Relaxed structures from a DFT study of interstitial H near the interface of SiO2 on the polar faces of 4H-SiC

They can include metastable forms and reference structures, such as a clean host or a free molecule. Learned potentials proposed many of the starting structures, and made any amorphous part.

A periodic cell (C91H9O63Si120, net moment 1 μB), relaxed in r2SCAN:
283
Lattice="11.0972 0 0 -0.4268 11.089 0 -0.8096 0.6209 25.9901" pbc="T T T"
H 2.89 6.842 0.417
C 4.097 4.598 0.49
C 3.23 7.885 0.481
C 4.938 1.64 0.649
C 7.956 1.054 0.729
C 1.865 2.375 0.749
C 0.906 5.275 0.721
C 6.149 6.879 0.677
C 8.28 9.038 0.695
C 2.322 10.609 0.726
C 10.848 0.116 0.759
C 9.994 3.047 0.783
C 7.034 3.905 0.774
C 9.184 6.079 0.811
C 0.193 8.294 0.786
C 5.326 9.847 0.783
Si 6.595 2.188 1.348
Si 3.606 2.881 1.258
Si 5.74 5.143 1.289
Si 7.851 7.331 1.341
Si 4.901 8.12 1.314
Si 1.891 8.88 1.306
Si 7.045 10.34 1.268
Si 1.453 0.671 1.374
Si 0.584 3.551 1.398
Si 8.736 4.326 1.388
Si 2.646 5.289 1.421
Si -0.225 6.598 1.435
Si 9.986 9.502 1.37
Si 4.041 11.059 1.356
Si 9.626 1.366 1.49
C 6.599 2.154 3.235
C 3.632 2.875 3.187
C 5.727 5.113 3.191
C 2.759 5.845 3.204
C 7.876 7.32 3.226
C 4.878 8.073 3.2
C 1.911 8.812 3.204
C 7.038 10.315 3.189
C 4.038 11.033 3.236
C 1.471 0.668 3.257
C 9.601 1.386 3.326
C 0.607 3.601 3.274
C 8.736 4.36 3.261
C -0.215 6.572 3.286
C 10.003 9.52 3.253
Si 5.314 3.382 3.849
Si 2.339 4.096 3.831
Si 4.461 6.348 3.833
Si 6.593 8.574 3.829
Si 6.173 0.431 3.858
Si 3.191 1.167 3.866
Si 0.206 1.889 3.925
Si 8.301 2.634 3.889
Si 10.445 4.843 3.896
Si 7.439 5.595 3.852
Si 1.498 7.086 3.852
Si 9.583 7.804 3.884
Si 3.609 9.306 3.855
Si 0.622 10.026 3.873
Si 8.728 10.75 3.897
C 5.315 3.381 5.75
C 2.341 4.111 5.749
C 7.443 5.595 5.745
C 4.459 6.342 5.734
C 1.493 7.075 5.747
C 6.59 8.565 5.732
C 6.171 0.417 5.753
C 3.184 1.165 5.767
C 0.2 1.891 5.799
C 8.299 2.631 5.771
C 10.445 4.849 5.774
C 9.585 7.806 5.767
C 3.609 9.3 5.754
C 0.624 10.025 5.77
C 8.726 10.753 5.778
Si 1.482 0.663 6.408
Si 9.579 1.393 6.39
Si 6.587 2.137 6.381
Si 3.613 2.887 6.394
Si 0.64 3.624 6.39
Si 8.729 4.36 6.376
Si 5.732 5.11 6.367
Si 2.763 5.838 6.381
Si -0.216 6.578 6.374
Si 7.865 7.327 6.363
Si 4.886 8.066 6.373
Si 1.91 8.797 6.391
Si 10.012 9.53 6.399
Si 7.016 10.277 6.395
Si 4.038 11.022 6.392
C 7.863 7.333 8.241
C 1.479 0.669 8.297
C 9.577 1.391 8.263
C 6.582 2.127 8.265
C 3.615 2.883 8.293
C 0.642 3.627 8.268
C 8.731 4.358 8.254
C 5.728 5.112 8.251
C 2.759 5.841 8.282
C -0.212 6.583 8.251
C 4.887 8.065 8.269
C 1.908 8.797 8.282
C 10.012 9.535 8.284
C 7.015 10.28 8.289
C 4.036 11.019 8.29
Si 6.993 3.858 8.846
Si 9.162 6.115 8.834
Si 7.874 0.917 8.922
Si 4.884 1.651 8.946
Si 1.91 2.401 8.932
Si 10.038 3.107 8.86
Si 4.034 4.608 8.924
Si 1.053 5.346 8.917
Si 6.165 6.832 8.895
Si 3.189 7.566 8.921
Si 0.199 8.302 8.907
Si 8.297 9.046 8.908
Si 5.31 9.784 8.927
Si 2.332 10.523 8.922
Si -0.664 11.266 8.915
C 10.049 3.096 10.721
C 6.984 3.849 10.697
C 9.161 6.12 10.684
C 7.877 0.923 10.833
C 1.907 2.41 10.838
C 4.037 4.611 10.832
C 1.051 5.344 10.828
C 6.166 6.831 10.793
C 3.192 7.568 10.829
C 0.193 8.297 10.798
C 8.296 9.046 10.805
C 5.309 9.784 10.832
C 2.327 10.525 10.81
C -0.669 11.275 10.807
C 4.88 1.651 10.875
Si 8.731 4.356 11.116
Si 1.472 0.676 11.42
Si 5.77 5.093 11.401
Si -0.259 6.562 11.409
Si 7.881 7.3 11.4
Si 1.896 8.8 11.429
Si 10.013 9.544 11.408
Si 9.586 1.426 11.463
Si 6.605 2.164 11.461
Si 3.6 2.902 11.509
Si 0.603 3.623 11.466
Si 2.763 5.845 11.465
Si 4.901 8.061 11.473
Si 7.02 10.28 11.45
Si 4.021 10.998 11.487
C 8.737 4.341 12.84
C 1.475 0.678 13.277
C 5.814 5.081 13.283
C -0.287 6.535 13.312
C 7.899 7.272 13.299
C 1.876 8.797 13.304
C 10.015 9.56 13.279
C 7.019 10.28 13.34
C 9.583 1.454 13.443
C 6.618 2.177 13.396
C 0.563 3.627 13.421
C 2.781 5.86 13.372
C 4.917 8.055 13.418
C 4.018 10.981 13.409
C 3.582 2.922 13.472
Si 7.634 5.44 13.815
Si 8.354 2.88 13.898
Si 10.194 4.794 13.867
Si 4.552 6.299 13.937
Si 1.419 7.074 13.91
Si 9.594 7.817 13.864
Si 0.617 10.046 13.899
Si 8.728 10.78 13.943
Si 6.167 0.428 13.974
Si 3.163 1.148 13.972
Si 0.224 1.875 14.006
Si 5.346 3.413 13.975
Si 6.66 8.528 13.978
Si 3.554 9.217 14.043
Si 2.245 4.196 14.055
C 8.717 4.409 15.165
H 1.257 7.15 15.357
O 9.536 7.951 15.496
O 0.67 10.215 15.547
O 6.048 0.433 15.59
O 2.96 1.03 15.605
O 5.506 3.623 15.609
O 4.785 6.163 15.568
O 6.986 8.568 15.613
O 8.732 10.525 15.577
O 0.43 1.663 15.668
O 1.99 4.479 15.673
O 3.32 8.944 15.66
Si 8.484 9.014 16.146
Si 1.534 0.549 16.233
H 8.698 4.45 16.251
Si 5.18 4.913 16.535
H 10.396 1.748 17.106
Si 2.393 5.131 17.111
O 2.435 6.748 17.108
Si 3.076 8.243 17.119
Si 6.216 0.748 17.151
O 7.442 1.787 17.312
O 3.874 4.567 17.425
O 6.27 5.28 17.665
O 8.752 8.968 17.714
O 4.88 1.454 17.755
O 4.545 8.169 17.777
O 1.231 11.511 17.834
O 6.079 10.405 17.868
O 10.006 1.528 17.964
O 2.094 9.107 18.076
O 1.492 4.58 18.338
Si 8.595 2.156 18.385
O 8.715 3.778 18.516
Si 5.574 9.062 18.63
O 8.944 6.486 18.697
Si 8.386 7.991 18.944
Si 1.475 10.329 18.944
O 6.774 8.066 19.05
Si 4.549 2.214 19.153
O 2.985 2.597 19.284
Si 5.876 5.039 19.261
O 5.481 3.483 19.424
Si 8.695 5.081 19.481
O 0.049 10.027 19.631
Si 1.874 3.697 19.66
H 4.825 5.935 19.735
O 8.138 1.46 19.775
O 4.829 9.546 19.964
O 7.223 5.234 20.14
O 0.517 2.994 20.201
O 2.492 10.667 20.182
O 4.959 1.16 20.299
O 9.042 8.589 20.28
O 9.796 4.876 20.64
Si 4.052 10.758 20.669
Si 10.082 9.706 20.805
O 2.428 4.642 20.887
Si 8.651 1.175 21.276
Si -0.53 3.607 21.292
O 9.237 10.995 21.302
O 9.505 2.484 21.725
O 1.074 6.707 21.756
O -0.217 9.05 22.053
O 7.336 0.947 22.214
Si 1.643 5.243 22.179
O 4.539 10.643 22.21
O 0.39 4.229 22.495
Si 0.237 7.678 22.746
Si 5.613 11.518 23.067
O 10.016 6.839 23.223
O 2.514 5.472 23.524
O 5.169 1.532 23.831
O 1.235 8.025 23.984
O 8.843 4.486 24.1
O 4.232 3.741 24.235
O 4.01 8.329 24.189
O 2.427 10.311 24.187
O 9.746 2.052 24.315
O 5.043 6.064 24.275
O 6.717 8.257 24.273
O 8.725 10.39 24.326
O 6.173 10.662 24.305
O -0.001 11.291 24.313
O 2.576 1.74 24.384
Si 9.608 5.9 24.467
Si 3.693 5.189 24.599
Si 2.52 8.769 24.631
Si 4.082 2.247 24.758
Si 5.328 7.571 24.792
Si 7.334 9.687 24.832
Si 1.498 11.432 24.869
Si 9.63 11.65 24.883
Si 8.782 3.142 25.044
O 7.424 2.162 25.317
O -0.069 5.697 25.282
O 8.568 6.779 25.355
H 0.975 3.001 25.645
H 6.254 4.509 25.669
H -0.651 8.867 25.681
H 4.489 10.484 25.681

A periodic cell (C91H9O63Si120, charge -1), relaxed in r2SCAN:
283
Lattice="11.0972 0 0 -0.4268 11.089 0 -0.8096 0.6209 25.9901" pbc="T T T"
H 5.188 9.044 0.444
C 4.051 4.598 0.453
C 4.93 1.679 0.647
C 3.116 7.636 0.578
C 5.379 10.099 0.581
C 7.987 1.08 0.743
C 1 5.306 0.749
C 6.222 6.84 0.65
C 8.279 9.04 0.687
C 10.857 0.12 0.762
C 1.884 2.385 0.766
C 10.026 3.071 0.783
C 7.024 3.908 0.793
C 9.2 6.079 0.819
C 0.186 8.297 0.803
C 2.324 10.572 0.754
Si 3.623 2.917 1.222
Si 2.821 5.852 1.211
Si 6.602 2.199 1.349
Si 5.681 5.154 1.323
Si 7.86 7.329 1.341
Si 1.903 8.824 1.329
Si 7.077 10.369 1.256
Si 4.028 11.088 1.349
Si 1.464 0.668 1.379
Si 0.615 3.593 1.388
Si 8.73 4.331 1.387
Si -0.205 6.585 1.438
Si 9.987 9.504 1.371
Si 9.651 1.391 1.494
Si 4.701 7.419 1.544
C 6.597 2.143 3.238
C 3.617 2.904 3.168
C 5.753 5.076 3.229
C 2.699 5.82 3.174
C 7.869 7.317 3.229
C 1.908 8.799 3.227
C 7.04 10.312 3.176
C 4.036 11.04 3.228
C 1.469 0.665 3.262
C 9.604 1.389 3.331
C 0.615 3.599 3.269
C 8.742 4.356 3.265
C -0.23 6.575 3.294
C 4.884 8.103 3.263
C 10.001 9.521 3.256
Si 6.173 0.423 3.847
Si 3.187 1.183 3.848
Si 2.326 4.12 3.839
Si 4.436 6.315 3.754
Si 6.589 8.576 3.823
Si 0.21 1.893 3.919
Si 8.297 2.635 3.885
Si 5.315 3.376 3.851
Si 10.448 4.843 3.888
Si 7.438 5.583 3.857
Si 1.488 7.062 3.861
Si 9.575 7.802 3.88
Si 3.61 9.312 3.854
Si 0.623 10.021 3.873
Si 8.728 10.751 3.888
C 6.17 0.41 5.75
C 4.45 6.328 5.723
C 6.592 8.562 5.734
C 3.184 1.166 5.759
C 0.199 1.893 5.799
C 8.296 2.63 5.773
C 5.309 3.369 5.756
C 2.34 4.112 5.752
C 10.443 4.847 5.775
C 7.444 5.594 5.754
C 1.49 7.074 5.76
C 9.582 7.806 5.771
C 3.603 9.302 5.759
C 0.619 10.026 5.774
C 8.722 10.753 5.776
Si 1.481 0.664 6.399
Si 9.577 1.393 6.383
Si 6.584 2.132 6.375
Si 3.611 2.885 6.39
Si 0.638 3.624 6.384
Si 8.726 4.36 6.372
Si 5.722 5.11 6.354
Si 2.768 5.84 6.376
Si -0.217 6.577 6.371
Si 7.863 7.325 6.361
Si 4.88 8.051 6.352
Si 1.907 8.796 6.388
Si 10.008 9.529 6.393
Si 7.013 10.271 6.389
Si 4.036 11.019 6.384
C 5.726 5.108 8.25
C 7.861 7.332 8.244
C 1.478 0.669 8.296
C 9.575 1.39 8.262
C 6.581 2.123 8.265
C 3.612 2.882 8.296
C 0.64 3.626 8.268
C 8.729 4.356 8.257
C 2.756 5.84 8.287
C -0.216 6.581 8.254
C 4.885 8.062 8.264
C 1.905 8.797 8.286
C 10.009 9.535 8.285
C 7.013 10.278 8.289
C 4.034 11.019 8.289
Si 6.99 3.857 8.84
Si 9.159 6.113 8.831
Si 7.872 0.915 8.916
Si 4.882 1.649 8.94
Si 1.908 2.4 8.927
Si 10.036 3.105 8.855
Si 4.032 4.608 8.918
Si 1.051 5.346 8.913
Si 6.161 6.829 8.887
Si 3.188 7.564 8.915
Si 0.196 8.3 8.903
Si 8.294 9.044 8.904
Si 5.307 9.78 8.918
Si 2.331 10.522 8.916
Si -0.666 11.265 8.908
C 10.047 3.094 10.72
C 6.982 3.848 10.697
C 9.158 6.119 10.685
C 7.876 0.922 10.833
C 1.905 2.409 10.838
C 4.035 4.609 10.833
C 1.048 5.343 10.829
C 6.163 6.83 10.792
C 3.19 7.568 10.828
C 0.19 8.296 10.799
C 8.293 9.045 10.805
C 5.307 9.783 10.83
C 2.325 10.525 10.81
C -0.67 11.274 10.806
C 4.878 1.649 10.875
Si 8.729 4.354 11.111
Si 1.47 0.675 11.415
Si 5.768 5.093 11.396
Si -0.261 6.562 11.405
Si 7.878 7.3 11.396
Si 1.894 8.799 11.424
Si 10.01 9.543 11.403
Si 7.017 10.279 11.445
Si 9.584 1.425 11.457
Si 6.603 2.163 11.457
Si 3.599 2.901 11.504
Si 0.601 3.622 11.461
Si 2.761 5.844 11.459
Si 4.898 8.06 11.467
Si 4.02 10.997 11.482
C 8.735 4.339 12.838
C 1.473 0.677 13.276
C 5.811 5.081 13.282
C -0.289 6.535 13.312
C 7.896 7.272 13.298
C 1.874 8.797 13.302
C 10.012 9.559 13.277
C 7.017 10.28 13.337
C 9.581 1.453 13.442
C 6.616 2.177 13.395
C 0.561 3.627 13.42
C 2.779 5.86 13.37
C 4.915 8.056 13.416
C 4.016 10.98 13.408
C 3.58 2.921 13.472
Si 7.632 5.439 13.811
Si 8.352 2.88 13.894
Si 10.192 4.794 13.864
Si 4.55 6.3 13.932
Si 1.417 7.074 13.906
Si 9.592 7.816 13.862
Si 0.614 10.046 13.896
Si 8.725 10.779 13.94
Si 6.165 0.427 13.97
Si 3.161 1.147 13.969
Si 0.223 1.875 13.999
Si 5.344 3.413 13.972
Si 2.244 4.196 14.049
Si 6.657 8.528 13.974
Si 3.552 9.218 14.039
C 8.716 4.408 15.163
H 1.257 7.15 15.353
O 9.532 7.951 15.495
O 0.665 10.214 15.545
O 6.052 0.426 15.588
O 2.957 1.026 15.604
O 5.504 3.626 15.608
O 4.783 6.167 15.565
O 6.981 8.569 15.611
O 8.729 10.525 15.575
O 0.43 1.665 15.663
O 1.99 4.481 15.669
O 3.319 8.948 15.659
Si 8.48 9.015 16.143
Si 1.529 0.548 16.23
H 8.696 4.45 16.249
Si 5.179 4.917 16.531
Si 6.215 0.754 17.146
H 10.399 1.768 17.07
Si 2.391 5.135 17.104
O 2.435 6.752 17.105
Si 3.072 8.249 17.117
O 7.443 1.792 17.305
O 3.873 4.574 17.422
O 4.878 1.47 17.733
O 6.269 5.287 17.661
O 8.744 8.971 17.711
O 4.538 8.181 17.783
O 1.222 11.51 17.831
O 10.014 1.547 17.93
O 6.069 10.416 17.877
O 2.085 9.109 18.073
O 1.486 4.583 18.325
Si 8.604 2.165 18.368
O 8.716 3.787 18.503
Si 5.566 9.072 18.639
O 8.939 6.492 18.695
Si 8.38 7.997 18.945
Si 1.466 10.329 18.944
O 6.767 8.072 19.049
Si 4.545 2.221 19.136
O 2.982 2.603 19.266
Si 5.877 5.043 19.258
O 5.48 3.487 19.413
Si 8.698 5.084 19.478
Si 1.872 3.705 19.65
O 0.044 10.023 19.635
H 4.829 5.94 19.732
O 8.164 1.46 19.756
O 4.824 9.551 19.976
O 7.225 5.232 20.135
O 0.517 2.997 20.187
O 2.486 10.675 20.175
O 4.958 1.161 20.272
O 9.033 8.596 20.279
O 9.803 4.877 20.63
Si 4.042 10.769 20.671
Si 10.081 9.701 20.817
O 2.431 4.654 20.864
Si 8.66 1.182 21.265
Si -0.519 3.611 21.29
O 9.241 10.997 21.3
O 9.514 2.489 21.715
O 1.049 6.701 21.727
O -0.228 9.034 22.058
O 7.327 0.969 22.17
Si 1.654 5.257 22.167
O 4.514 10.683 22.213
O 0.412 4.224 22.483
Si 0.213 7.649 22.748
Si 5.626 11.534 23.052
O 9.989 6.809 23.208
O 2.536 5.509 23.489
O 5.223 1.553 23.852
O 1.187 7.944 24
O 8.866 4.474 24.093
O 4.151 3.708 24.16
O 6.705 8.244 24.244
O 6.22 10.646 24.236
O 9.769 2.04 24.312
O 5.07 6.01 24.264
O 3.966 8.226 24.267
O 2.402 10.151 24.308
O 8.744 10.371 24.331
O 0.015 11.265 24.326
O 2.627 1.615 24.37
Si 9.619 5.891 24.486
Si 3.69 5.169 24.591
Si 4.082 2.236 24.753
Si 5.341 7.52 24.8
Si 2.465 8.597 24.755
Si 7.343 9.662 24.818
Si 1.514 11.341 24.902
Si 9.647 11.637 24.89
Si 8.814 3.141 25.049
O 7.459 2.165 25.325
O -0.066 5.688 25.295
O 8.564 6.77 25.355
H 4.626 11.076 25.548
H 0.989 3.022 25.661
H 6.24 4.521 25.687
H -0.644 8.863 25.698

A periodic cell (C91H9O63Si120, net moment 1 μB), relaxed in r2SCAN:
283
Lattice="11.0972 0 0 -0.4268 11.089 0 -0.8096 0.6209 25.9901" pbc="T T T"
C 4.037 4.66 0.531
C 3.137 7.663 0.639
C 0.933 5.341 0.73
C 6.12 6.9 0.709
C 8.221 9.099 0.685
C 2.299 10.62 0.737
C 10.819 0.165 0.763
C 7.906 1.097 0.753
C 1.849 2.433 0.773
C 9.968 3.099 0.792
C 7.004 3.936 0.817
C 9.149 6.123 0.805
C 0.148 8.34 0.794
C 5.26 9.848 0.815
C 4.859 1.715 1.024
Si 2.722 5.888 1.172
Si 3.561 2.968 1.306
Si 5.708 5.168 1.322
Si 7.817 7.378 1.34
Si 1.864 8.869 1.332
Si 6.984 10.373 1.293
Si 1.432 0.708 1.378
Si 6.573 2.236 1.427
Si 0.562 3.622 1.39
Si 8.706 4.371 1.405
Si -0.258 6.634 1.43
Si 4.841 8.117 1.354
Si 9.942 9.552 1.365
Si 3.99 11.068 1.421
Si 9.593 1.411 1.5
C 2.718 5.875 3.134
C 3.572 2.946 3.23
C 5.698 5.145 3.219
C 7.845 7.359 3.231
C 4.845 8.098 3.236
C 1.875 8.844 3.228
C 6.999 10.35 3.209
C 1.441 0.703 3.263
C 9.572 1.424 3.337
C 6.58 2.193 3.303
C 0.584 3.645 3.272
C 8.709 4.397 3.277
C -0.252 6.609 3.286
C 9.967 9.559 3.253
C 3.998 11.051 3.296
Si 4.417 6.369 3.841
Si 6.561 8.603 3.847
Si 6.14 0.461 3.892
Si 3.151 1.21 3.885
Si 0.182 1.928 3.927
Si 8.282 2.672 3.921
Si 5.278 3.423 3.878
Si 2.298 4.168 3.854
Si 10.416 4.882 3.901
Si 7.411 5.632 3.865
Si 1.466 7.108 3.85
Si 9.552 7.841 3.887
Si 3.573 9.327 3.892
Si 0.588 10.061 3.88
Si 8.697 10.786 3.905
C 4.428 6.365 5.745
C 6.566 8.589 5.748
C 6.146 0.44 5.779
C 3.158 1.197 5.784
C 0.178 1.923 5.803
C 8.281 2.66 5.796
C 5.288 3.407 5.773
C 2.312 4.156 5.76
C 10.419 4.878 5.78
C 7.419 5.623 5.758
C 1.468 7.1 5.751
C 9.561 7.834 5.773
C 3.581 9.321 5.782
C 0.597 10.055 5.779
C 8.701 10.781 5.787
Si 1.457 0.692 6.417
Si 9.559 1.419 6.402
Si 6.566 2.162 6.398
Si 3.586 2.918 6.406
Si 0.613 3.654 6.398
Si 8.707 4.389 6.39
Si 5.707 5.136 6.38
Si 2.736 5.871 6.398
Si -0.239 6.605 6.379
Si 7.843 7.352 6.374
Si 4.862 8.087 6.387
Si 1.881 8.82 6.401
Si 9.988 9.556 6.406
Si 6.994 10.3 6.41
Si 4.013 11.047 6.409
C 1.46 0.687 8.305
C 9.561 1.407 8.273
C 6.566 2.144 8.278
C 3.595 2.904 8.303
C 0.624 3.645 8.275
C 8.714 4.377 8.266
C 5.71 5.13 8.261
C 2.741 5.861 8.295
C -0.23 6.6 8.257
C 7.847 7.349 8.25
C 4.871 8.08 8.281
C 1.888 8.813 8.291
C 9.994 9.552 8.291
C 6.999 10.296 8.3
C 4.018 11.037 8.303
Si 9.147 6.13 8.843
Si 7.859 0.932 8.931
Si 1.892 2.417 8.939
Si 10.022 3.122 8.868
Si 6.977 3.875 8.855
Si 4.017 4.626 8.934
Si 1.036 5.363 8.925
Si 6.15 6.847 8.904
Si 3.173 7.582 8.931
Si 0.18 8.317 8.913
Si 8.282 9.061 8.916
Si 5.294 9.798 8.935
Si 2.314 10.538 8.927
Si -0.681 11.281 8.923
Si 4.867 1.668 8.953
C 10.04 3.102 10.728
C 6.975 3.856 10.706
C 9.152 6.126 10.692
C 7.869 0.929 10.841
C 1.895 2.417 10.844
C 4.027 4.618 10.841
C 1.041 5.351 10.835
C 6.157 6.836 10.8
C 3.183 7.575 10.836
C 0.181 8.303 10.803
C 8.287 9.051 10.809
C 5.301 9.789 10.838
C 2.315 10.53 10.812
C -0.679 11.281 10.815
C 4.87 1.658 10.88
Si 8.722 4.361 11.123
Si 1.463 0.68 11.422
Si 5.762 5.098 11.408
Si -0.267 6.568 11.414
Si 7.873 7.305 11.406
Si 1.884 8.804 11.429
Si 10.003 9.549 11.413
Si 9.577 1.431 11.471
Si 6.597 2.168 11.466
Si 3.591 2.907 11.513
Si 0.593 3.629 11.472
Si 2.754 5.851 11.474
Si 4.894 8.063 11.477
Si 7.013 10.283 11.454
Si 4.012 11.003 11.485
C 8.732 4.337 12.847
C 1.474 0.674 13.276
C 5.811 5.075 13.287
C -0.29 6.533 13.315
C 7.896 7.269 13.302
C 1.87 8.793 13.299
C 10.01 9.557 13.282
C 7.021 10.273 13.339
C 6.616 2.169 13.398
C 0.559 3.626 13.424
C 2.777 5.857 13.384
C 4.919 8.047 13.418
C 4.015 10.975 13.401
C 9.581 1.451 13.455
C 3.578 2.916 13.474
Si 7.63 5.437 13.82
Si 8.35 2.877 13.905
Si 10.19 4.793 13.872
Si 4.551 6.29 13.945
Si 1.414 7.072 13.916
Si 9.592 7.813 13.864
Si 0.614 10.041 13.896
Si 6.166 0.414 13.965
Si 3.164 1.14 13.97
Si 0.229 1.872 14.002
Si 5.344 3.403 13.974
Si 6.66 8.523 13.982
Si 3.554 9.208 14.025
Si 8.725 10.774 13.953
Si 2.244 4.187 14.059
C 8.713 4.409 15.171
H 1.25 7.15 15.363
O 9.543 7.938 15.496
O 0.668 10.2 15.543
O 2.974 1.004 15.603
O 5.516 3.596 15.606
O 4.794 6.131 15.575
O 6.993 8.554 15.616
O 3.324 8.907 15.631
O 8.733 10.509 15.586
O 5.629 11.458 15.578
O 0.464 1.659 15.659
O 1.998 4.441 15.681
Si 1.548 0.525 16.231
Si 8.492 8.996 16.153
H 8.693 4.452 16.256
Si 5.194 4.878 16.541
H 10.467 1.785 16.978
Si 6.25 0.69 17.131
Si 2.411 5.08 17.12
O 2.447 6.696 17.102
Si 3.129 8.174 17.075
O 7.484 1.725 17.26
O 3.894 4.523 17.432
O 4.92 1.417 17.716
O 6.289 5.213 17.677
O 4.625 8.064 17.664
O 8.768 8.923 17.72
O 10.083 1.537 17.833
O 1.25 11.455 17.828
O 6.103 10.348 17.861
O 2.197 9.066 18.044
Si 8.667 2.105 18.296
O 1.527 4.513 18.353
O 8.743 3.724 18.478
Si 5.599 8.971 18.566
O 8.975 6.421 18.686
Si 8.411 7.924 18.938
Si 1.51 10.245 18.903
O 6.799 7.998 19.038
Si 4.593 2.121 19.14
O 3.032 2.512 19.281
Si 5.911 4.945 19.273
O 5.527 3.384 19.442
Si 8.735 5.01 19.464
O 0.094 9.828 19.537
O 8.283 1.344 19.667
Si 1.916 3.607 19.657
H 4.86 5.832 19.762
O 4.752 9.39 19.856
O 7.268 5.151 20.136
O 5.007 0.997 20.221
O 0.556 2.897 20.183
O 2.471 10.598 20.179
O 9.062 8.502 20.289
O 9.844 4.786 20.613
Si 4.046 10.614 20.602
Si -0.923 9.572 20.761
O 2.466 4.527 20.902
Si 8.79 1.043 21.159
O 9.438 10.928 21.225
Si -0.494 3.51 21.27
O 9.538 2.384 21.689
O 1.122 6.572 21.822
O 7.47 0.661 22.009
O -0.124 8.927 22.014
O 4.587 10.437 22.124
Si 1.685 5.101 22.21
O 0.415 4.102 22.495
Si 0.239 7.552 22.758
Si 5.665 11.463 22.799
O 5.227 1.735 22.982
O 9.964 6.775 23.181
O 2.586 5.247 23.545
O 8.759 4.509 24.107
O 1.148 7.851 24.069
O 2.723 1.585 24.229
O 6.098 10.834 24.236
Si 4.295 2.038 24.266
O 9.688 2.096 24.324
O 5.065 6.007 24.336
O 3.891 8.193 24.271
O 6.586 8.369 24.282
O 2.311 10.117 24.318
O 8.659 10.462 24.332
O -0.009 11.374 24.331
O 4.345 3.614 24.477
Si 9.543 5.91 24.474
Si 3.74 5.082 24.672
Si 5.277 7.547 24.83
Si 2.406 8.572 24.78
Si 7.225 9.806 24.814
Si 10.031 0.612 24.886
Si 1.513 11.393 24.869
Si 8.723 3.177 25.058
H 4.955 1.291 25.311
O 7.351 2.22 25.339
O -0.146 5.688 25.295
O 8.505 6.82 25.34
H 0.991 3.08 25.665
H 6.225 4.511 25.716
H -0.684 8.909 25.688
H 4.407 10.466 25.713
